Relaxed point defects in Mg4TeSe3 (P-6m2)

Each is one defect in a periodic cell, named by the atoms that it adds and removes. Nearby atoms may have rearranged, and its site needn't be the most stable one. Unless it was free, the lattice is the bulk crystal's, which may come from another functional.

Mg in place of one Te atom (Mg29Se21Te6, charge +4), relaxed in r2SCAN:
56
Lattice="-7.8736 -6.8188 0 -9.8421 3.4094 0 0 0 -13.1026" pbc="T T T"
Te -10.019 -1.102 -13.101
Te -5.756 -1.074 -13.101
Mg -13.79 -3.447 -11.276
Mg -7.873 0.095 -11.29
Mg -11.841 0.049 -11.213
Mg -3.874 -0.029 -11.202
Mg -9.84 3.229 -11.162
Mg -10.205 -3.445 -11.119
Mg -5.566 -3.445 -11.113
Se -7.885 -2.483 -10.232
Se -15.782 -2.307 -9.759
Se -9.819 -5.705 -9.74
Se -11.901 -2.259 -9.659
Se -9.823 1.052 -9.678
Se -5.906 1.095 -9.733
Se -3.878 -2.258 -9.629
Mg -9.87 -3.47 -8.088
Mg -5.878 -3.497 -8.079
Mg -13.807 -3.441 -8.116
Mg -11.785 -0.018 -8.068
Mg -3.937 0.01 -8.088
Mg -7.836 0.086 -8.081
Mg -9.857 3.392 -8.089
Se -11.822 -4.58 -6.553
Se -7.873 -4.527 -6.551
Se -13.775 -1.173 -6.551
Se -9.76 -1.194 -6.553
Se -1.952 -1.141 -6.551
Se -7.876 2.303 -6.552
Se -5.963 -1.187 -6.549
Mg -9.874 -3.471 -5.02
Mg -5.876 -3.497 -5.024
Mg -13.806 -3.443 -4.987
Mg -11.786 -0.02 -5.035
Mg -3.938 0.008 -5.016
Mg -7.836 0.085 -5.022
Mg -9.855 3.392 -5.014
Se -3.877 -2.26 -3.473
Se -9.821 -5.708 -3.367
Se -11.896 -2.263 -3.447
Se -9.823 1.05 -3.425
Se -5.909 1.094 -3.369
Se -15.781 -2.309 -3.344
Se -7.883 -2.485 -2.869
Mg -10.201 -3.451 -1.988
Mg -5.566 -3.447 -1.991
Mg -11.84 0.046 -1.888
Mg -3.875 -0.031 -1.901
Mg -9.839 3.227 -1.942
Mg -13.79 -3.448 -1.828
Mg -7.874 0.096 -1.811
Te -11.76 -4.611 -0.002
Mg -7.878 -2.63 -0.001
Te -13.824 -1.14 -0.001
Te -1.903 -1.067 -0.001
Te -7.889 2.365 0.001

Mg in place of one Te atom (Mg29Se21Te6, charge -2), loosely relaxed in r2SCAN:
56
Lattice="-7.8736 -6.8188 0 -9.8421 3.4094 0 0 0 -13.1026" pbc="T T T"
Te -11.548 -4.565 -13.09
Te -14.105 -1.194 -13.099
Te -9.927 -1.13 -13.072
Mg -13.688 -3.452 -11.355
Mg -17.61 -3.375 -11.426
Mg -11.972 -0.029 -11.391
Mg -3.933 -0.015 -11.36
Mg -9.544 -3.385 -11.275
Mg -7.877 -0.037 -11.335
Mg -6.209 -3.461 -11.191
Se -11.797 -2.257 -9.76
Se -3.981 -2.278 -9.753
Se -9.86 1.171 -9.765
Se -5.892 1.147 -9.74
Se -9.875 -5.691 -9.645
Se -15.697 -2.296 -9.612
Se -7.889 -2.129 -9.519
Mg -7.891 -6.794 -8.177
Mg -13.745 -3.365 -8.154
Mg -11.799 0.036 -8.169
Mg -3.932 0.011 -8.153
Mg -9.877 -3.393 -8.13
Mg -5.871 -3.388 -8.106
Mg -7.901 0.119 -8.122
Se -11.836 -4.481 -6.551
Se -7.87 -4.503 -6.552
Se -13.735 -1.087 -6.552
Se -5.856 -1.071 -6.554
Se -7.874 2.304 -6.552
Se -9.893 -1.083 -6.549
Se -1.956 -1.121 -6.548
Mg -13.743 -3.37 -4.951
Mg -9.871 -3.388 -4.973
Mg -5.863 -3.377 -5.001
Mg -3.933 0.016 -4.955
Mg -7.9 0.126 -4.973
Mg -7.891 -6.786 -4.936
Mg -11.798 0.046 -4.926
Se -7.89 -2.124 -3.581
Se -9.877 -5.68 -3.463
Se -15.696 -2.296 -3.5
Se -3.979 -2.28 -3.358
Se -5.881 1.156 -3.372
Se -11.796 -2.25 -3.324
Se -9.856 1.175 -3.333
Mg -6.199 -3.463 -1.916
Mg -9.557 -3.372 -1.825
Mg -7.891 -0.048 -1.758
Mg -3.934 0.001 -1.754
Mg -13.686 -3.451 -1.744
Mg -17.607 -3.364 -1.697
Mg -11.972 -0.044 -1.701
Mg -7.865 -4.628 -0.004
Te -5.91 -1.261 -0.014
Te -1.988 -1.183 -0.016
Te -7.732 2.156 -0.01

Mg in place of one Te atom (Mg29Se21Te6, charge -4), loosely relaxed in r2SCAN:
56
Lattice="-7.8736 -6.8188 0 -9.8421 3.4094 0 0 0 -13.1026" pbc="T T T"
Te -11.597 -4.739 -13.099
Te -1.935 -1.291 -13.098
Mg -6.736 -3.969 -11.567
Mg -7.811 -0.207 -11.354
Mg -12.057 -0.064 -11.367
Mg -9.476 3.251 -11.424
Mg -13.639 -3.468 -11.308
Mg -3.922 -0.138 -11.319
Mg -9.691 -3.296 -11.224
Se -11.783 -2.183 -9.717
Se -9.771 1.202 -9.712
Se -5.857 1.18 -9.706
Se -9.887 -5.582 -9.561
Se -15.665 -2.232 -9.593
Se -3.863 -2.178 -9.621
Se -7.853 -2.145 -9.543
Mg -7.87 -6.701 -8.185
Mg -5.809 -3.301 -8.189
Mg -11.739 0.154 -8.157
Mg -13.722 -3.31 -8.132
Mg -9.821 -3.343 -8.106
Mg -3.888 0.099 -8.134
Mg -7.839 0.162 -8.132
Se -11.827 -4.384 -6.56
Se -7.808 -4.405 -6.556
Se -13.705 -0.999 -6.555
Se -9.843 -1.01 -6.553
Se -5.837 -0.997 -6.555
Se -1.877 -1.017 -6.553
Se -7.838 2.387 -6.552
Mg -13.73 -3.296 -4.98
Mg -9.834 -3.318 -5.002
Mg -3.894 0.118 -4.973
Mg -11.748 0.163 -4.953
Mg -7.85 0.181 -4.966
Mg -7.885 -6.683 -4.918
Mg -5.817 -3.282 -4.923
Se -7.86 -2.119 -3.562
Se -9.894 -5.55 -3.549
Se -15.674 -2.208 -3.527
Se -3.865 -2.165 -3.492
Se -11.797 -2.167 -3.394
Se -9.783 1.223 -3.392
Se -5.859 1.209 -3.415
Mg -9.701 -3.284 -1.885
Mg -13.635 -3.464 -1.796
Mg -3.916 -0.127 -1.789
Mg -7.821 -0.2 -1.746
Mg -12.058 -0.047 -1.744
Mg -9.464 3.255 -1.678
Mg -6.742 -3.967 -1.544
Mg -8.726 -5.167 -0.007
Te -5.889 -1.53 -0.012
Te -14.06 -1.31 -0.002
Te -9.968 -1.177 0.001
Te -7.581 1.955 0.001

Mg in place of one Te atom (Mg29Se21Te6, charge +1, atomic moments summing to 0.3 μB), loosely relaxed in r2SCAN:
56
Lattice="-7.8736 -6.8188 0 -9.8421 3.4094 0 0 0 -13.1026" pbc="T T T"
Te -9.816 -1.279 -13.1
Mg -7.857 -6.713 -11.266
Mg -13.751 -3.419 -11.322
Mg -11.804 0.02 -11.326
Mg -7.894 0.027 -11.321
Mg -3.945 -0.043 -11.312
Mg -9.939 -3.424 -11.116
Mg -5.816 -3.404 -11.109
Se -9.842 1.144 -9.768
Se -5.9 1.126 -9.77
Se -9.856 -5.694 -9.687
Se -15.737 -2.279 -9.689
Se -11.846 -2.26 -9.723
Se -7.879 -2.254 -9.685
Se -3.914 -2.257 -9.7
Mg -13.786 -3.412 -8.129
Mg -9.826 -3.4 -8.089
Mg -5.91 -3.41 -8.081
Mg -11.788 0.022 -8.13
Mg -7.871 0.014 -8.141
Mg -3.953 0.022 -8.124
Mg -9.844 3.399 -8.122
Se -11.819 -4.523 -6.551
Se -7.873 -4.546 -6.553
Se -13.768 -1.12 -6.551
Se -9.846 -1.118 -6.555
Se -5.89 -1.122 -6.55
Se -7.874 2.264 -6.552
Se -1.956 -1.13 -6.549
Mg -13.788 -3.412 -4.973
Mg -9.828 -3.4 -5.014
Mg -5.912 -3.41 -5.022
Mg -11.792 0.02 -4.973
Mg -7.871 0.014 -4.965
Mg -3.954 0.021 -4.976
Mg -9.845 3.402 -4.982
Se -9.859 -5.692 -3.414
Se -15.742 -2.28 -3.412
Se -11.849 -2.26 -3.377
Se -7.885 -2.251 -3.421
Se -3.917 -2.258 -3.402
Se -9.845 1.142 -3.338
Se -5.902 1.126 -3.332
Mg -9.935 -3.423 -1.987
Mg -5.821 -3.401 -1.995
Mg -7.859 -6.726 -1.843
Mg -13.751 -3.422 -1.78
Mg -11.806 0.018 -1.778
Mg -7.896 0.026 -1.784
Mg -3.948 -0.045 -1.79
Te -11.717 -4.585 0.001
Mg -7.853 -4.135 0
Te -5.998 -1.272 0.001
Te -13.869 -1.129 -0.004
Te -1.907 -1.082 -0.002
Te -7.864 2.344 -0.003

Mg in place of one Te atom (Mg29Se21Te6, charge +3, atomic moments summing to 0.3 μB), relaxed in r2SCAN:
56
Lattice="-7.8736 -6.8188 0 -9.8421 3.4094 0 0 0 -13.1026" pbc="T T T"
Mg -7.884 -2.995 -13.093
Te -9.921 -1.179 -13.101
Mg -13.782 -3.434 -11.295
Mg -7.88 0.062 -11.292
Mg -11.823 0.041 -11.247
Mg -3.894 -0.03 -11.236
Mg -9.838 3.31 -11.21
Mg -10.145 -3.45 -11.12
Mg -5.624 -3.438 -11.119
Se -7.883 -2.388 -9.968
Se -15.777 -2.296 -9.758
Se -9.822 -5.701 -9.742
Se -11.89 -2.257 -9.675
Se -3.884 -2.253 -9.652
Se -9.831 1.087 -9.707
Se -5.903 1.107 -9.745
Mg -5.915 -3.453 -8.089
Mg -13.802 -3.435 -8.115
Mg -9.828 -3.436 -8.095
Mg -11.792 -0.006 -8.084
Mg -7.848 0.012 -8.119
Mg -3.943 0.021 -8.099
Mg -9.844 3.387 -8.1
Se -11.805 -4.56 -6.553
Se -7.872 -4.544 -6.552
Se -13.79 -1.154 -6.551
Se -9.791 -1.169 -6.555
Se -5.937 -1.164 -6.55
Se -1.954 -1.134 -6.55
Se -7.871 2.272 -6.552
Mg -5.914 -3.454 -5.014
Mg -13.801 -3.437 -4.989
Mg -9.83 -3.436 -5.009
Mg -11.795 -0.008 -5.019
Mg -7.849 0.008 -4.982
Mg -3.943 0.02 -5.003
Mg -9.843 3.388 -5.004
Se -9.823 -5.702 -3.365
Se -11.886 -2.26 -3.429
Se -3.885 -2.256 -3.449
Se -9.832 1.085 -3.397
Se -5.907 1.106 -3.357
Se -15.778 -2.297 -3.345
Se -7.884 -2.388 -3.141
Mg -10.136 -3.452 -1.984
Mg -5.631 -3.437 -1.984
Mg -11.823 0.038 -1.857
Mg -3.895 -0.032 -1.868
Mg -9.839 3.308 -1.894
Mg -13.782 -3.436 -1.81
Mg -7.882 0.061 -1.81
Te -11.769 -4.619 -0.002
Te -5.849 -1.16 0
Te -13.803 -1.12 -0.003
Te -1.923 -1.078 -0.001
Te -7.881 2.349 0

Mg in place of one Te atom (Mg29Se21Te6, charge -1, atomic moments summing to 0.3 μB), relaxed in r2SCAN:
56
Lattice="-7.8736 -6.8188 0 -9.8421 3.4094 0 0 0 -13.1026" pbc="T T T"
Te -11.612 -4.575 -13.098
Te -9.884 -1.171 -13.099
Mg -13.7 -3.421 -11.35
Mg -11.883 0.011 -11.377
Mg -7.808 -6.718 -11.268
Mg -7.89 0.007 -11.347
Mg -3.955 -0.023 -11.342
Mg -6.112 -3.468 -11.164
Mg -9.651 -3.416 -11.216
Se -11.79 -2.263 -9.76
Se -5.901 1.143 -9.751
Se -9.859 1.161 -9.759
Se -3.964 -2.283 -9.748
Se -9.878 -5.702 -9.631
Se -15.687 -2.302 -9.604
Se -7.884 -2.17 -9.566
Mg -11.803 0.02 -8.158
Mg -7.885 -6.809 -8.131
Mg -13.736 -3.394 -8.144
Mg -9.859 -3.391 -8.112
Mg -5.877 -3.393 -8.098
Mg -3.945 -0.005 -8.145
Mg -7.89 0.079 -8.131
Se -11.828 -4.507 -6.551
Se -7.868 -4.52 -6.553
Se -9.877 -1.097 -6.553
Se -5.866 -1.09 -6.552
Se -7.87 2.276 -6.551
Se -13.741 -1.104 -6.549
Se -1.962 -1.139 -6.55
Mg -7.889 -6.806 -4.975
Mg -13.74 -3.392 -4.958
Mg -9.862 -3.388 -4.991
Mg -5.878 -3.388 -5.006
Mg -3.947 -0.002 -4.958
Mg -7.892 0.083 -4.972
Mg -11.805 0.025 -4.942
Se -9.882 -5.696 -3.472
Se -15.696 -2.301 -3.502
Se -7.891 -2.165 -3.539
Se -3.967 -2.281 -3.355
Se -5.898 1.147 -3.355
Se -11.798 -2.257 -3.339
Se -9.86 1.165 -3.345
Mg -6.114 -3.465 -1.94
Mg -9.65 -3.414 -1.886
Mg -7.811 -6.717 -1.84
Mg -13.699 -3.421 -1.751
Mg -7.895 0.007 -1.757
Mg -3.956 -0.018 -1.762
Mg -11.885 0.011 -1.724
Mg -7.88 -4.574 -0.001
Te -5.957 -1.26 -0.003
Te -14.007 -1.132 0
Te -1.94 -1.077 -0.003
Te -7.809 2.284 -0.005

Mg in place of one Te atom (Mg29Se21Te6, charge -5, atomic moments summing to 0.3 μB), loosely relaxed in r2SCAN:
56
Lattice="-7.8736 -6.8188 0 -9.8421 3.4094 0 0 0 -13.1026" pbc="T T T"
Mg -8.757 -5.166 -13.089
Te -14.091 -1.304 -13.099
Te -1.966 -1.28 -13.096
Te -7.58 1.918 -13.096
Mg -6.753 -3.976 -11.555
Mg -7.842 -0.23 -11.354
Mg -12.072 -0.061 -11.37
Mg -9.451 3.253 -11.428
Mg -13.652 -3.467 -11.31
Mg -3.951 -0.131 -11.327
Mg -9.706 -3.268 -11.238
Se -11.769 -2.18 -9.705
Se -9.755 1.2 -9.703
Se -5.846 1.18 -9.686
Se -9.876 -5.588 -9.556
Se -15.644 -2.232 -9.564
Se -3.849 -2.179 -9.614
Se -7.829 -2.161 -9.525
Mg -7.864 -6.703 -8.183
Mg -5.789 -3.309 -8.185
Mg -11.728 0.153 -8.157
Mg -9.809 -3.354 -8.113
Mg -13.706 -3.319 -8.129
Mg -3.875 0.095 -8.139
Mg -7.824 0.159 -8.134
Se -11.817 -4.386 -6.559
Se -7.804 -4.412 -6.558
Se -13.691 -0.996 -6.556
Se -9.836 -1.013 -6.558
Se -5.824 -1.002 -6.556
Se -1.872 -1.023 -6.551
Se -7.834 2.389 -6.552
Mg -13.718 -3.293 -4.98
Mg -9.824 -3.319 -5.002
Mg -3.885 0.122 -4.973
Mg -7.839 0.18 -4.971
Mg -7.874 -6.684 -4.911
Mg -5.803 -3.279 -4.923
Mg -11.732 0.16 -4.949
Se -9.881 -5.548 -3.558
Se -15.659 -2.188 -3.55
Se -7.845 -2.124 -3.584
Se -3.849 -2.159 -3.499
Se -11.786 -2.163 -3.411
Se -9.766 1.226 -3.403
Se -5.855 1.217 -3.442
Mg -9.705 -3.279 -1.877
Mg -13.657 -3.457 -1.797
Mg -7.845 -0.21 -1.759
Mg -3.955 -0.124 -1.781
Mg -12.079 -0.045 -1.742
Mg -9.456 3.253 -1.657
Mg -6.754 -3.986 -1.532
Te -11.63 -4.721 -0.013
Te -5.936 -1.521 -0.012
Te -10.022 -1.142 -0.015

One Mg vacancy (Mg63Se48Te16, charge -2), relaxed in r2SCAN:
127
Lattice="0 0 13.1026 15.7473 0 0 7.8736 13.6375 0" pbc="T T T"
Te 15.745 2.233 0.012
Te 9.836 5.682 -0.001
Te 13.767 5.68 0.014
Te 17.725 5.679 0.014
Te 11.798 9.087 0.013
Te 15.746 9.092 0.01
Te 19.692 9.086 0.012
Te 9.802 12.524 0.016
Te 13.778 12.515 0.014
Te 17.715 12.514 0.013
Te 21.689 12.524 0.018
Mg 3.91 0.038 1.769
Mg 7.872 0.01 1.789
Mg 11.834 0.038 1.77
Mg 1.987 3.368 1.769
Mg 5.898 3.407 1.783
Mg 9.844 3.407 1.784
Mg 13.757 3.369 1.77
Mg 3.944 6.814 1.789
Mg 7.871 6.823 1.785
Mg 11.8 6.814 1.789
Mg 15.745 6.803 1.782
Mg 5.949 10.23 1.771
Mg 9.795 10.231 1.771
Mg 13.763 10.237 1.782
Mg 17.728 10.237 1.781
Mg 7.871 13.636 2.142
Se 2.051 1.184 3.322
Se 13.693 1.185 3.323
Se 7.871 11.267 3.325
Se 5.912 1.136 3.374
Se 9.831 1.136 3.374
Se 7.871 4.544 3.371
Se 15.745 4.546 3.361
Se 3.939 4.552 3.374
Se 11.803 4.553 3.375
Se 5.898 7.945 3.375
Se 9.844 7.946 3.375
Se 13.781 7.957 3.373
Se 17.709 7.957 3.373
Se 11.809 11.362 3.361
Se 15.745 11.359 3.373
Se 19.681 11.363 3.361
Mg 7.872 0.001 4.963
Mg 11.889 -0.001 4.96
Mg 13.818 3.341 4.959
Mg 17.673 3.34 4.959
Mg 5.89 3.401 4.959
Mg 9.853 3.402 4.959
Mg 3.936 6.818 4.963
Mg 7.871 6.833 4.959
Mg 11.807 6.818 4.963
Mg 15.745 6.802 4.964
Mg 13.763 10.236 4.965
Mg 17.728 10.237 4.965
Mg 9.8 10.298 4.961
Mg 21.689 10.299 4.961
Mg 11.728 13.636 4.959
Se 13.773 5.695 6.549
Se 17.718 5.696 6.549
Se 11.817 9.083 6.549
Se 19.675 9.083 6.549
Se 13.79 12.5 6.549
Se 17.702 12.5 6.549
Se 3.939 2.276 6.558
Se 7.872 2.278 6.552
Se 11.805 2.277 6.558
Se 15.745 2.37 6.599
Se 5.907 5.681 6.552
Se 9.837 5.681 6.552
Se 7.872 9.088 6.558
Se 15.746 9.093 6.555
Se 9.924 12.453 6.6
Se 21.567 12.454 6.601
Mg 15.746 0.002 7.778
Mg 5.886 3.399 8.133
Mg 9.858 3.399 8.133
Mg 13.817 3.415 8.139
Mg 17.674 3.415 8.139
Mg 7.872 6.839 8.134
Mg 11.814 6.822 8.138
Mg 15.745 6.82 8.142
Mg 19.677 6.822 8.138
Mg 13.778 10.228 8.142
Mg 17.714 10.228 8.142
Mg 9.865 10.26 8.14
Mg 21.626 10.26 8.14
Mg 11.794 13.6 8.139
Mg 15.746 13.632 8.138
Mg 19.698 13.6 8.14
Se 1.968 1.137 9.714
Se 5.907 1.126 9.726
Se 9.836 1.127 9.726
Se 13.775 1.138 9.716
Se 7.871 4.545 9.722
Se 3.929 4.553 9.725
Se 11.814 4.554 9.726
Se 5.893 7.955 9.726
Se 9.85 7.955 9.726
Se 13.782 7.958 9.742
Se 17.708 7.958 9.743
Se 7.871 11.36 9.717
Se 15.745 11.358 9.742
Se 15.745 4.58 9.774
Se 11.838 11.346 9.776
Se 19.653 11.347 9.776
Mg 15.745 0 11.246
Mg 7.872 0.002 11.327
Mg 5.908 3.413 11.307
Mg 9.836 3.413 11.308
Mg 13.801 3.382 11.333
Mg 17.69 3.382 11.333
Mg 3.936 6.818 11.327
Mg 7.871 6.813 11.308
Mg 11.807 6.819 11.327
Mg 15.745 6.815 11.345
Mg 13.774 10.231 11.345
Mg 17.717 10.231 11.345
Mg 9.827 10.263 11.334
Mg 21.664 10.264 11.335
Mg 11.772 13.63 11.333
Mg 19.72 13.631 11.334
Te 3.963 2.289 13.054
Te 7.872 2.279 13.1
Te 11.781 2.289 13.056
Te 5.907 5.681 13.101
Te 7.872 9.059 13.058
